Relaxed structures from a DFT study of these cases:
- a 2-atom Mo cluster on Ta(110)
- a single Mo adatom on Ta(110)
- a 3-atom Mo cluster on Ta(110)
- a 4-atom Mo cluster on Ta(110)
- a 5-atom Mo cluster on Ta(110)
- a 6-atom Mo cluster on Ta(110)

They can include metastable forms and reference structures, such as a clean host or a free molecule. Learned potentials proposed many of the starting structures, and made any amorphous part.

A slab (Mo5Ta96), relaxed in r2SCAN+rVV10 with the first 48 atoms held:
101
Lattice="11.4114 -8.0691 0 7.6076 10.7588 0 0 0 25.5" pbc="T T F"
Ta 7.608 -5.379 2
Ta 10.46 -5.379 2
Ta 3.804 -2.69 2
Ta 6.657 -2.69 2
Ta 9.51 -2.69 2
Ta 12.362 -2.69 2
Ta 0 0 2
Ta 2.853 0 2
Ta 5.706 0 2
Ta 8.559 0 2
Ta 11.411 0 2
Ta 14.264 0 2
Ta 1.902 2.69 2
Ta 4.755 2.69 2
Ta 7.608 2.69 2
Ta 10.46 2.69 2
Ta 13.313 2.69 2
Ta 16.166 2.69 2
Ta 3.804 5.379 2
Ta 6.657 5.379 2
Ta 9.51 5.379 2
Ta 12.362 5.379 2
Ta 5.706 8.069 2
Ta 8.559 8.069 2
Ta 9.51 -6.724 4.329
Ta 5.706 -4.035 4.329
Ta 8.559 -4.035 4.329
Ta 11.411 -4.035 4.329
Ta 1.902 -1.345 4.329
Ta 4.755 -1.345 4.329
Ta 7.608 -1.345 4.329
Ta 10.46 -1.345 4.329
Ta 13.313 -1.345 4.329
Ta 0.951 1.345 4.329
Ta 3.804 1.345 4.329
Ta 6.657 1.345 4.329
Ta 9.51 1.345 4.329
Ta 12.362 1.345 4.329
Ta 15.215 1.345 4.329
Ta 2.853 4.035 4.329
Ta 5.706 4.035 4.329
Ta 8.559 4.035 4.329
Ta 11.411 4.035 4.329
Ta 14.264 4.035 4.329
Ta 4.755 6.724 4.329
Ta 7.608 6.724 4.329
Ta 10.46 6.724 4.329
Ta 6.657 9.414 4.329
Ta 10.466 -5.396 6.645
Ta 9.505 -2.702 6.587
Ta 12.382 -2.708 6.617
Ta 0.004 0 6.637
Ta 2.851 -0.001 6.644
Ta 8.518 -0.002 6.589
Ta 11.431 0.001 6.585
Ta 10.459 2.704 6.577
Ta 16.173 2.689 6.644
Ta 12.38 5.396 6.636
Ta 15.213 5.369 6.646
Ta 5.707 8.065 6.647
Ta 8.559 8.07 6.635
Ta 6.636 -2.683 6.661
Ta 5.685 0.015 6.664
Ta 14.288 -0.004 6.676
Ta 1.908 2.684 6.668
Ta 4.744 2.694 6.676
Ta 7.581 2.712 6.659
Ta 13.336 2.69 6.653
Ta 3.819 5.376 6.665
Ta 6.665 5.382 6.677
Ta 9.505 5.383 6.655
Ta 11.408 8.065 6.652
Ta 10.464 -1.345 8.791
Ta 9.458 1.314 8.802
Ta 5.67 -3.998 8.921
Ta 8.549 -4.045 8.878
Ta 4.708 -1.326 8.914
Ta 0.974 1.297 8.915
Ta 3.772 1.33 8.929
Ta 15.288 1.333 8.921
Ta 6.561 1.408 8.928
Ta 12.384 1.369 8.941
Ta 18.074 1.367 8.88
Ta 2.879 4.022 8.935
Ta 14.32 4.007 8.927
Ta 17.139 4.016 8.92
Ta 11.441 4.055 8.883
Ta 4.787 6.709 8.922
Ta 10.428 6.73 8.918
Ta 7.601 6.767 8.906
Ta 9.514 9.399 8.886
Ta 11.415 -4.041 8.958
Ta 13.314 -1.372 8.969
Ta 7.581 -1.309 8.963
Ta 5.692 4.068 8.951
Ta 8.565 4.057 8.99
Mo 10.353 2.579 10.704
Mo 9.655 -2.552 10.884
Mo 11.258 -0.064 10.927
Mo 8.835 -0.016 10.937
Mo 12.074 -2.525 10.98

A slab (Mo5Ta96), relaxed in r2SCAN+rVV10 with the first 48 atoms held:
101
Lattice="11.4114 -8.0691 0 7.6076 10.7588 0 0 0 25.5" pbc="T T F"
Ta 7.608 -5.379 2
Ta 10.46 -5.379 2
Ta 3.804 -2.69 2
Ta 6.657 -2.69 2
Ta 9.51 -2.69 2
Ta 12.362 -2.69 2
Ta 0 0 2
Ta 2.853 0 2
Ta 5.706 0 2
Ta 8.559 0 2
Ta 11.411 0 2
Ta 14.264 0 2
Ta 1.902 2.69 2
Ta 4.755 2.69 2
Ta 7.608 2.69 2
Ta 10.46 2.69 2
Ta 13.313 2.69 2
Ta 16.166 2.69 2
Ta 3.804 5.379 2
Ta 6.657 5.379 2
Ta 9.51 5.379 2
Ta 12.362 5.379 2
Ta 5.706 8.069 2
Ta 8.559 8.069 2
Ta 9.51 -6.724 4.329
Ta 5.706 -4.035 4.329
Ta 8.559 -4.035 4.329
Ta 11.411 -4.035 4.329
Ta 1.902 -1.345 4.329
Ta 4.755 -1.345 4.329
Ta 7.608 -1.345 4.329
Ta 10.46 -1.345 4.329
Ta 13.313 -1.345 4.329
Ta 0.951 1.345 4.329
Ta 3.804 1.345 4.329
Ta 6.657 1.345 4.329
Ta 9.51 1.345 4.329
Ta 12.362 1.345 4.329
Ta 15.215 1.345 4.329
Ta 2.853 4.035 4.329
Ta 5.706 4.035 4.329
Ta 8.559 4.035 4.329
Ta 11.411 4.035 4.329
Ta 14.264 4.035 4.329
Ta 4.755 6.724 4.329
Ta 7.608 6.724 4.329
Ta 10.46 6.724 4.329
Ta 6.657 9.414 4.329
Ta 17.109 0.005 6.542
Ta 11.418 -8.056 6.591
Ta 6.658 -2.688 6.635
Ta 9.515 -2.693 6.638
Ta 15.206 -2.699 6.592
Ta 5.709 -0.002 6.644
Ta 8.557 -0.002 6.635
Ta 6.671 5.368 6.606
Ta 8.574 8.059 6.606
Ta 7.616 -5.371 6.652
Ta 10.462 -5.371 6.653
Ta 3.817 -2.689 6.663
Ta 12.355 -2.693 6.652
Ta 2.868 0.004 6.664
Ta 11.406 -0.01 6.651
Ta 14.232 0.023 6.666
Ta 1.911 2.684 6.659
Ta 4.756 2.673 6.663
Ta 7.611 2.677 6.664
Ta 10.449 2.691 6.653
Ta 13.3 2.699 6.663
Ta 16.134 2.712 6.666
Ta 9.529 5.366 6.665
Ta 12.358 5.39 6.653
Ta 16.16 -1.257 8.812
Ta 17.983 1.321 8.809
Ta 9.49 -6.668 8.949
Ta 5.726 -4.028 8.91
Ta 8.558 -4.007 8.909
Ta 11.393 -4.02 8.922
Ta 7.626 -1.358 8.876
Ta 10.435 -1.353 8.91
Ta 4.819 -1.348 8.91
Ta 13.254 -1.344 8.948
Ta 0.961 1.309 8.932
Ta 6.681 1.285 8.91
Ta 9.511 1.324 8.91
Ta 12.288 1.356 8.917
Ta 15.048 1.465 8.939
Ta 2.891 4.039 8.933
Ta 8.607 3.965 8.922
Ta 11.421 4.027 8.916
Ta 14.228 4.101 8.917
Ta 7.642 6.7 8.926
Ta 10.542 6.701 8.921
Ta 3.847 1.314 8.971
Ta 5.702 4.048 8.959
Ta 9.494 9.414 8.959
Mo 18.839 2.45 10.813
Mo 3.974 5.622 10.817
Mo 5.852 7.972 10.932
Mo 6.41 5.539 10.96
Mo 8.323 8.249 10.962

A slab (Mo5Ta96), relaxed in r2SCAN+rVV10 with the first 48 atoms held:
101
Lattice="11.4114 -8.0691 0 7.6076 10.7588 0 0 0 25.5" pbc="T T F"
Ta 7.608 -5.379 2
Ta 10.46 -5.379 2
Ta 3.804 -2.69 2
Ta 6.657 -2.69 2
Ta 9.51 -2.69 2
Ta 12.362 -2.69 2
Ta 0 0 2
Ta 2.853 0 2
Ta 5.706 0 2
Ta 8.559 0 2
Ta 11.411 0 2
Ta 14.264 0 2
Ta 1.902 2.69 2
Ta 4.755 2.69 2
Ta 7.608 2.69 2
Ta 10.46 2.69 2
Ta 13.313 2.69 2
Ta 16.166 2.69 2
Ta 3.804 5.379 2
Ta 6.657 5.379 2
Ta 9.51 5.379 2
Ta 12.362 5.379 2
Ta 5.706 8.069 2
Ta 8.559 8.069 2
Ta 9.51 -6.724 4.329
Ta 5.706 -4.035 4.329
Ta 8.559 -4.035 4.329
Ta 11.411 -4.035 4.329
Ta 1.902 -1.345 4.329
Ta 4.755 -1.345 4.329
Ta 7.608 -1.345 4.329
Ta 10.46 -1.345 4.329
Ta 13.313 -1.345 4.329
Ta 0.951 1.345 4.329
Ta 3.804 1.345 4.329
Ta 6.657 1.345 4.329
Ta 9.51 1.345 4.329
Ta 12.362 1.345 4.329
Ta 15.215 1.345 4.329
Ta 2.853 4.035 4.329
Ta 5.706 4.035 4.329
Ta 8.559 4.035 4.329
Ta 11.411 4.035 4.329
Ta 14.264 4.035 4.329
Ta 4.755 6.724 4.329
Ta 7.608 6.724 4.329
Ta 10.46 6.724 4.329
Ta 6.657 9.414 4.329
Ta 3.798 -2.679 6.643
Ta 9.524 -2.669 6.593
Ta 12.379 -2.701 6.628
Ta 0.012 -0.002 6.643
Ta 8.543 0.011 6.628
Ta 11.397 -0.021 6.592
Ta 13.343 2.732 6.586
Ta 16.185 2.677 6.638
Ta 15.186 5.338 6.586
Ta 9.498 5.382 6.643
Ta 12.344 5.393 6.638
Ta 5.712 8.059 6.643
Ta 8.559 8.069 6.624
Ta 10.471 -5.397 6.651
Ta 6.637 -2.686 6.651
Ta 2.86 0.009 6.659
Ta 5.7 0.005 6.668
Ta 14.285 -0.004 6.651
Ta 1.909 2.686 6.668
Ta 4.755 2.69 6.692
Ta 7.601 2.694 6.668
Ta 10.45 2.707 6.651
Ta 3.81 5.374 6.668
Ta 6.65 5.37 6.659
Ta 8.511 -4.103 8.715
Ta 12.411 1.413 8.715
Ta 4.704 -1.32 8.924
Ta 0.991 1.305 8.924
Ta 15.28 1.325 8.911
Ta 14.264 4.035 8.883
Ta 17.158 3.98 8.911
Ta 8.518 4.074 8.924
Ta 11.371 4.089 8.911
Ta 4.806 6.7 8.924
Ta 7.618 6.739 8.877
Ta 10.457 6.727 8.89
Ta 13.249 6.744 8.911
Ta 6.66 9.412 8.89
Ta 9.5 9.4 8.877
Ta 11.413 -4.079 8.978
Ta 7.566 -1.358 8.979
Ta 10.461 -1.345 9.007
Ta 13.356 -1.331 8.978
Ta 3.802 1.341 8.951
Ta 6.647 1.352 8.966
Ta 9.509 1.389 8.978
Ta 2.863 4.027 8.966
Ta 5.708 4.038 8.951
Mo 9.307 -2.976 10.775
Mo 11.614 0.286 10.775
Mo 12.331 -2.667 10.929
Mo 8.592 -0.023 10.93
Mo 10.461 -1.345 11.974

A slab (Mo5Ta96), relaxed in RPBE with the first 48 atoms held:
101
Lattice="11.5673 -8.1793 0 7.7115 10.9058 0 0 0 25.8483" pbc="T T F"
Ta 7.712 -5.453 2.027
Ta 10.603 -5.452 2.027
Ta 3.856 -2.727 2.027
Ta 6.748 -2.727 2.027
Ta 9.64 -2.727 2.027
Ta 12.531 -2.727 2.027
Ta 0 0 2.027
Ta 2.892 0 2.027
Ta 5.784 0 2.027
Ta 8.676 0 2.027
Ta 11.567 0 2.027
Ta 14.459 0 2.027
Ta 1.928 2.727 2.027
Ta 4.82 2.727 2.027
Ta 7.712 2.727 2.027
Ta 10.603 2.727 2.027
Ta 13.495 2.727 2.027
Ta 16.387 2.727 2.027
Ta 3.856 5.452 2.027
Ta 6.748 5.452 2.027
Ta 9.64 5.452 2.027
Ta 12.531 5.452 2.027
Ta 5.784 8.179 2.027
Ta 8.676 8.179 2.027
Ta 9.64 -6.816 4.388
Ta 5.784 -4.09 4.388
Ta 8.676 -4.09 4.388
Ta 11.567 -4.09 4.388
Ta 1.928 -1.363 4.388
Ta 4.82 -1.363 4.388
Ta 7.712 -1.363 4.388
Ta 10.603 -1.363 4.388
Ta 13.495 -1.363 4.388
Ta 0.964 1.363 4.388
Ta 3.856 1.363 4.388
Ta 6.748 1.363 4.388
Ta 9.64 1.363 4.388
Ta 12.531 1.363 4.388
Ta 15.423 1.363 4.388
Ta 2.892 4.09 4.388
Ta 5.784 4.09 4.388
Ta 8.676 4.09 4.388
Ta 11.567 4.09 4.388
Ta 14.459 4.09 4.388
Ta 4.82 6.816 4.388
Ta 7.712 6.816 4.388
Ta 10.603 6.816 4.388
Ta 6.748 9.542 4.388
Ta 10.607 -5.468 6.735
Ta 9.637 -2.738 6.676
Ta 12.548 -2.741 6.712
Ta 0.003 0 6.728
Ta 2.89 -0.001 6.735
Ta 8.641 -0.005 6.679
Ta 11.585 0.003 6.674
Ta 10.603 2.739 6.666
Ta 13.515 2.728 6.742
Ta 16.393 2.726 6.736
Ta 15.421 5.443 6.735
Ta 9.635 5.454 6.747
Ta 12.549 5.469 6.726
Ta 5.783 8.174 6.738
Ta 8.676 8.179 6.727
Ta 11.565 8.176 6.743
Ta 6.73 -2.721 6.75
Ta 5.767 0.013 6.754
Ta 14.477 -0.001 6.765
Ta 1.933 2.722 6.759
Ta 4.81 2.73 6.768
Ta 7.689 2.745 6.753
Ta 3.867 5.45 6.757
Ta 6.756 5.454 6.769
Ta 10.607 -1.361 8.917
Ta 9.589 1.333 8.939
Ta 9.661 -6.832 9.024
Ta 5.754 -4.053 9.023
Ta 8.673 -4.094 9
Ta 4.781 -1.344 9.018
Ta 0.986 1.322 9.018
Ta 3.829 1.353 9.034
Ta 6.66 1.416 9.04
Ta 15.483 1.35 9.024
Ta 18.318 1.382 8.987
Ta 2.912 4.081 9.043
Ta 11.59 4.105 9.004
Ta 14.512 4.064 9.026
Ta 4.845 6.799 9.026
Ta 10.572 6.824 9.022
Ta 7.705 6.851 9.012
Ta 9.643 9.529 8.993
Ta 11.567 -4.087 9.083
Ta 13.486 -1.386 9.092
Ta 7.698 -1.333 9.086
Ta 12.54 1.389 9.065
Ta 5.77 4.116 9.055
Ta 8.688 4.106 9.105
Mo 10.511 2.615 10.856
Mo 9.793 -2.582 11.041
Mo 12.232 -2.552 11.133
Mo 11.402 -0.065 11.082
Mo 8.963 -0.035 11.093

A slab (Mo5Ta96), relaxed in PBEsol with the first 48 atoms held:
101
Lattice="11.3674 -8.038 0 7.5783 10.7173 0 0 0 25.4016" pbc="T T F"
Ta 7.579 -5.358 1.992
Ta 10.42 -5.358 1.992
Ta 3.789 -2.68 1.992
Ta 6.631 -2.68 1.992
Ta 9.473 -2.68 1.992
Ta 12.314 -2.68 1.992
Ta 0 0 1.992
Ta 2.842 0 1.992
Ta 5.684 0 1.992
Ta 8.526 0 1.992
Ta 11.367 0 1.992
Ta 14.209 0 1.992
Ta 1.895 2.68 1.992
Ta 4.737 2.68 1.992
Ta 7.579 2.68 1.992
Ta 10.42 2.68 1.992
Ta 13.262 2.68 1.992
Ta 16.104 2.68 1.992
Ta 3.789 5.358 1.992
Ta 6.631 5.358 1.992
Ta 9.473 5.358 1.992
Ta 12.314 5.358 1.992
Ta 5.684 8.038 1.992
Ta 8.526 8.038 1.992
Ta 9.473 -6.698 4.312
Ta 5.684 -4.019 4.312
Ta 8.526 -4.019 4.312
Ta 11.367 -4.019 4.312
Ta 1.895 -1.34 4.312
Ta 4.737 -1.34 4.312
Ta 7.579 -1.34 4.312
Ta 10.42 -1.34 4.312
Ta 13.262 -1.34 4.312
Ta 0.947 1.34 4.312
Ta 3.789 1.34 4.312
Ta 6.631 1.34 4.312
Ta 9.473 1.34 4.312
Ta 12.314 1.34 4.312
Ta 15.156 1.34 4.312
Ta 2.842 4.019 4.312
Ta 5.684 4.019 4.312
Ta 8.526 4.019 4.312
Ta 11.367 4.019 4.312
Ta 14.209 4.019 4.312
Ta 4.737 6.698 4.312
Ta 7.579 6.698 4.312
Ta 10.42 6.698 4.312
Ta 6.631 9.378 4.312
Ta 10.427 -5.374 6.617
Ta 6.612 -2.672 6.632
Ta 9.47 -2.691 6.559
Ta 12.337 -2.698 6.592
Ta 0.004 0 6.609
Ta 2.84 0 6.617
Ta 5.664 0.015 6.636
Ta 8.485 -0.002 6.562
Ta 11.389 0.001 6.554
Ta 14.23 -0.003 6.647
Ta 1.902 2.676 6.642
Ta 4.724 2.684 6.649
Ta 7.55 2.702 6.635
Ta 10.418 2.694 6.55
Ta 13.284 2.679 6.623
Ta 16.111 2.68 6.614
Ta 3.803 5.355 6.64
Ta 9.466 5.36 6.629
Ta 12.333 5.372 6.611
Ta 15.156 5.351 6.618
Ta 5.684 8.032 6.619
Ta 8.526 8.039 6.609
Ta 11.364 8.035 6.623
Ta 6.639 5.359 6.653
Ta 10.425 -1.337 8.748
Ta 9.423 1.308 8.761
Ta 18.001 1.356 8.837
Ta 9.476 9.365 8.845
Ta 9.495 -6.714 8.874
Ta 5.655 -3.983 8.876
Ta 8.518 -4.029 8.852
Ta 11.366 -4.021 8.924
Ta 13.262 -1.357 8.932
Ta 4.694 -1.318 8.869
Ta 7.555 -1.313 8.928
Ta 0.973 1.299 8.871
Ta 3.761 1.332 8.887
Ta 15.22 1.327 8.876
Ta 6.54 1.395 8.892
Ta 12.334 1.368 8.905
Ta 2.862 4.013 8.899
Ta 5.667 4.043 8.909
Ta 11.393 4.036 8.854
Ta 14.262 3.992 8.879
Ta 4.765 6.681 8.879
Ta 7.573 6.736 8.865
Ta 10.387 6.706 8.871
Ta 8.528 4.037 8.954
Mo 10.317 2.555 10.665
Mo 9.618 -2.53 10.846
Mo 12.026 -2.504 10.935
Mo 11.212 -0.057 10.885
Mo 8.804 -0.03 10.897

A slab (Mo5Ta96), relaxed in RPBE with the first 48 atoms held:
101
Lattice="11.5673 -8.1793 0 7.7115 10.9058 0 0 0 25.8483" pbc="T T F"
Ta 7.712 -5.453 2.027
Ta 10.603 -5.452 2.027
Ta 3.856 -2.727 2.027
Ta 6.748 -2.727 2.027
Ta 9.64 -2.727 2.027
Ta 12.531 -2.727 2.027
Ta 0 0 2.027
Ta 2.892 0 2.027
Ta 5.784 0 2.027
Ta 8.676 0 2.027
Ta 11.567 0 2.027
Ta 14.459 0 2.027
Ta 1.928 2.727 2.027
Ta 4.82 2.727 2.027
Ta 7.712 2.727 2.027
Ta 10.603 2.727 2.027
Ta 13.495 2.727 2.027
Ta 16.387 2.727 2.027
Ta 3.856 5.452 2.027
Ta 6.748 5.452 2.027
Ta 9.64 5.452 2.027
Ta 12.531 5.452 2.027
Ta 5.784 8.179 2.027
Ta 8.676 8.179 2.027
Ta 9.64 -6.816 4.388
Ta 5.784 -4.09 4.388
Ta 8.676 -4.09 4.388
Ta 11.567 -4.09 4.388
Ta 1.928 -1.363 4.388
Ta 4.82 -1.363 4.388
Ta 7.712 -1.363 4.388
Ta 10.603 -1.363 4.388
Ta 13.495 -1.363 4.388
Ta 0.964 1.363 4.388
Ta 3.856 1.363 4.388
Ta 6.748 1.363 4.388
Ta 9.64 1.363 4.388
Ta 12.531 1.363 4.388
Ta 15.423 1.363 4.388
Ta 2.892 4.09 4.388
Ta 5.784 4.09 4.388
Ta 8.676 4.09 4.388
Ta 11.567 4.09 4.388
Ta 14.459 4.09 4.388
Ta 4.82 6.816 4.388
Ta 7.712 6.816 4.388
Ta 10.603 6.816 4.388
Ta 6.748 9.542 4.388
Ta 10.613 -5.47 6.742
Ta 3.85 -2.715 6.734
Ta 6.729 -2.723 6.741
Ta 9.654 -2.706 6.684
Ta 12.544 -2.736 6.723
Ta 0.013 -0.002 6.734
Ta 8.663 0.009 6.723
Ta 11.553 -0.021 6.684
Ta 14.478 -0.004 6.741
Ta 10.594 2.743 6.741
Ta 16.407 2.712 6.727
Ta 13.525 2.769 6.674
Ta 15.393 5.41 6.674
Ta 9.627 5.455 6.734
Ta 12.511 5.467 6.727
Ta 5.789 8.168 6.734
Ta 8.676 8.179 6.717
Ta 2.899 0.01 6.75
Ta 5.781 0.006 6.76
Ta 1.934 2.726 6.76
Ta 4.82 2.726 6.782
Ta 7.705 2.727 6.76
Ta 3.858 5.447 6.76
Ta 6.741 5.443 6.75
Ta 8.626 -4.159 8.835
Ta 12.581 1.433 8.835
Ta 4.775 -1.337 9.03
Ta 1.004 1.329 9.03
Ta 15.487 1.344 9.016
Ta 17.391 4.036 9.016
Ta 8.636 4.124 9.03
Ta 11.527 4.144 9.017
Ta 14.459 4.09 8.983
Ta 4.865 6.79 9.03
Ta 7.719 6.827 8.988
Ta 10.599 6.819 8.999
Ta 13.431 6.836 9.017
Ta 6.752 9.539 8.999
Ta 9.632 9.532 8.988
Ta 11.56 -4.128 9.101
Ta 7.678 -1.383 9.101
Ta 10.604 -1.363 9.141
Ta 13.529 -1.343 9.101
Ta 3.857 1.365 9.056
Ta 6.748 1.363 9.086
Ta 9.647 1.401 9.101
Ta 2.891 4.09 9.086
Ta 5.782 4.088 9.056
Mo 9.438 -3.011 10.926
Mo 11.768 0.285 10.926
Mo 12.488 -2.696 11.07
Mo 8.72 -0.031 11.071
Mo 10.603 -1.363 12.145

A slab (Mo5Ta96), relaxed in PBEsol with the first 48 atoms held:
101
Lattice="11.3674 -8.038 0 7.5783 10.7173 0 0 0 25.4016" pbc="T T F"
Ta 7.579 -5.358 1.992
Ta 10.42 -5.358 1.992
Ta 3.789 -2.68 1.992
Ta 6.631 -2.68 1.992
Ta 9.473 -2.68 1.992
Ta 12.314 -2.68 1.992
Ta 0 0 1.992
Ta 2.842 0 1.992
Ta 5.684 0 1.992
Ta 8.526 0 1.992
Ta 11.367 0 1.992
Ta 14.209 0 1.992
Ta 1.895 2.68 1.992
Ta 4.737 2.68 1.992
Ta 7.579 2.68 1.992
Ta 10.42 2.68 1.992
Ta 13.262 2.68 1.992
Ta 16.104 2.68 1.992
Ta 3.789 5.358 1.992
Ta 6.631 5.358 1.992
Ta 9.473 5.358 1.992
Ta 12.314 5.358 1.992
Ta 5.684 8.038 1.992
Ta 8.526 8.038 1.992
Ta 9.473 -6.698 4.312
Ta 5.684 -4.019 4.312
Ta 8.526 -4.019 4.312
Ta 11.367 -4.019 4.312
Ta 1.895 -1.34 4.312
Ta 4.737 -1.34 4.312
Ta 7.579 -1.34 4.312
Ta 10.42 -1.34 4.312
Ta 13.262 -1.34 4.312
Ta 0.947 1.34 4.312
Ta 3.789 1.34 4.312
Ta 6.631 1.34 4.312
Ta 9.473 1.34 4.312
Ta 12.314 1.34 4.312
Ta 15.156 1.34 4.312
Ta 2.842 4.019 4.312
Ta 5.684 4.019 4.312
Ta 8.526 4.019 4.312
Ta 11.367 4.019 4.312
Ta 14.209 4.019 4.312
Ta 4.737 6.698 4.312
Ta 7.579 6.698 4.312
Ta 10.42 6.698 4.312
Ta 6.631 9.378 4.312
Ta 10.432 -5.377 6.623
Ta 3.783 -2.668 6.615
Ta 6.61 -2.674 6.623
Ta 9.487 -2.66 6.566
Ta 12.33 -2.69 6.603
Ta 0.013 -0.002 6.615
Ta 2.849 0.009 6.632
Ta 5.678 0.007 6.642
Ta 8.51 0.011 6.603
Ta 11.354 -0.02 6.566
Ta 14.23 -0.005 6.623
Ta 1.903 2.676 6.641
Ta 7.57 2.682 6.642
Ta 10.408 2.697 6.623
Ta 13.291 2.721 6.558
Ta 16.123 2.666 6.609
Ta 6.625 5.35 6.632
Ta 15.127 5.317 6.558
Ta 3.795 5.352 6.642
Ta 9.461 5.361 6.615
Ta 12.296 5.372 6.609
Ta 5.69 8.027 6.615
Ta 8.526 8.038 6.598
Ta 4.737 2.679 6.666
Ta 8.476 -4.089 8.68
Ta 12.364 1.41 8.68
Ta 14.209 4.019 8.843
Ta 7.588 6.711 8.84
Ta 9.464 9.365 8.84
Ta 11.367 -4.062 8.94
Ta 7.538 -1.355 8.94
Ta 4.687 -1.314 8.885
Ta 13.303 -1.324 8.94
Ta 0.988 1.302 8.885
Ta 3.788 1.337 8.911
Ta 6.623 1.345 8.934
Ta 15.22 1.32 8.871
Ta 9.474 1.383 8.94
Ta 2.85 4.013 8.934
Ta 5.686 4.021 8.911
Ta 17.091 3.965 8.871
Ta 8.485 4.057 8.885
Ta 11.328 4.073 8.871
Ta 4.786 6.673 8.885
Ta 10.417 6.701 8.851
Ta 13.198 6.718 8.871
Ta 6.635 9.375 8.851
Ta 10.421 -1.34 8.97
Mo 9.272 -2.963 10.731
Mo 11.569 0.284 10.731
Mo 12.279 -2.653 10.881
Mo 8.563 -0.026 10.882
Mo 10.421 -1.34 11.932

A slab (Mo6Ta96), relaxed in r2SCAN+rVV10 with the first 48 atoms held:
102
Lattice="11.4114 -8.0691 0 7.6076 10.7588 0 0 0 25.5" pbc="T T F"
Ta 7.608 -5.379 2
Ta 10.46 -5.379 2
Ta 3.804 -2.69 2
Ta 6.657 -2.69 2
Ta 9.51 -2.69 2
Ta 12.362 -2.69 2
Ta 0 0 2
Ta 2.853 0 2
Ta 5.706 0 2
Ta 8.559 0 2
Ta 11.411 0 2
Ta 14.264 0 2
Ta 1.902 2.69 2
Ta 4.755 2.69 2
Ta 7.608 2.69 2
Ta 10.46 2.69 2
Ta 13.313 2.69 2
Ta 16.166 2.69 2
Ta 3.804 5.379 2
Ta 6.657 5.379 2
Ta 9.51 5.379 2
Ta 12.362 5.379 2
Ta 5.706 8.069 2
Ta 8.559 8.069 2
Ta 9.51 -6.724 4.329
Ta 5.706 -4.035 4.329
Ta 8.559 -4.035 4.329
Ta 11.411 -4.035 4.329
Ta 1.902 -1.345 4.329
Ta 4.755 -1.345 4.329
Ta 7.608 -1.345 4.329
Ta 10.46 -1.345 4.329
Ta 13.313 -1.345 4.329
Ta 0.951 1.345 4.329
Ta 3.804 1.345 4.329
Ta 6.657 1.345 4.329
Ta 9.51 1.345 4.329
Ta 12.362 1.345 4.329
Ta 15.215 1.345 4.329
Ta 2.853 4.035 4.329
Ta 5.706 4.035 4.329
Ta 8.559 4.035 4.329
Ta 11.411 4.035 4.329
Ta 14.264 4.035 4.329
Ta 4.755 6.724 4.329
Ta 7.608 6.724 4.329
Ta 10.46 6.724 4.329
Ta 6.657 9.414 4.329
Ta 10.467 -5.393 6.648
Ta 6.625 -2.687 6.648
Ta 9.507 -2.702 6.586
Ta 12.386 -2.709 6.612
Ta 0.006 -0.001 6.637
Ta 8.529 0.004 6.584
Ta 11.441 -0.004 6.584
Ta 7.584 2.709 6.612
Ta 10.463 2.702 6.586
Ta 13.345 2.687 6.648
Ta 16.174 2.691 6.641
Ta 9.504 5.393 6.648
Ta 12.37 5.389 6.639
Ta 15.209 5.37 6.639
Ta 8.553 8.07 6.637
Ta 11.404 8.068 6.642
Ta 2.856 0.003 6.65
Ta 5.685 0.014 6.675
Ta 14.285 -0.014 6.675
Ta 1.911 2.68 6.674
Ta 4.736 2.699 6.678
Ta 3.822 5.37 6.678
Ta 6.647 5.389 6.674
Ta 5.703 8.066 6.65
Ta 10.451 -1.332 8.799
Ta 9.519 1.333 8.799
Ta 8.547 -4.054 8.873
Ta 5.667 -4.001 8.916
Ta 4.69 -1.341 8.924
Ta 7.553 -1.345 8.938
Ta 0.982 1.291 8.909
Ta 3.783 1.341 8.943
Ta 12.417 1.346 8.937
Ta 15.28 1.34 8.924
Ta 18.066 1.366 8.886
Ta 14.304 4.002 8.915
Ta 17.137 4.014 8.925
Ta 11.423 4.054 8.873
Ta 4.775 6.729 8.943
Ta 10.441 6.744 8.926
Ta 7.577 6.778 8.909
Ta 9.512 9.392 8.886
Ta 11.401 -4.032 8.963
Ta 13.3 -1.381 8.985
Ta 6.669 1.38 8.984
Ta 2.864 4.014 8.953
Ta 8.569 4.032 8.963
Ta 5.693 4.055 8.953
Mo 9.613 -2.558 10.845
Mo 10.353 2.561 10.846
Mo 11.253 -0.095 10.927
Mo 8.717 0.1 10.929
Mo 12.054 -2.548 10.983
Mo 7.91 2.548 10.981
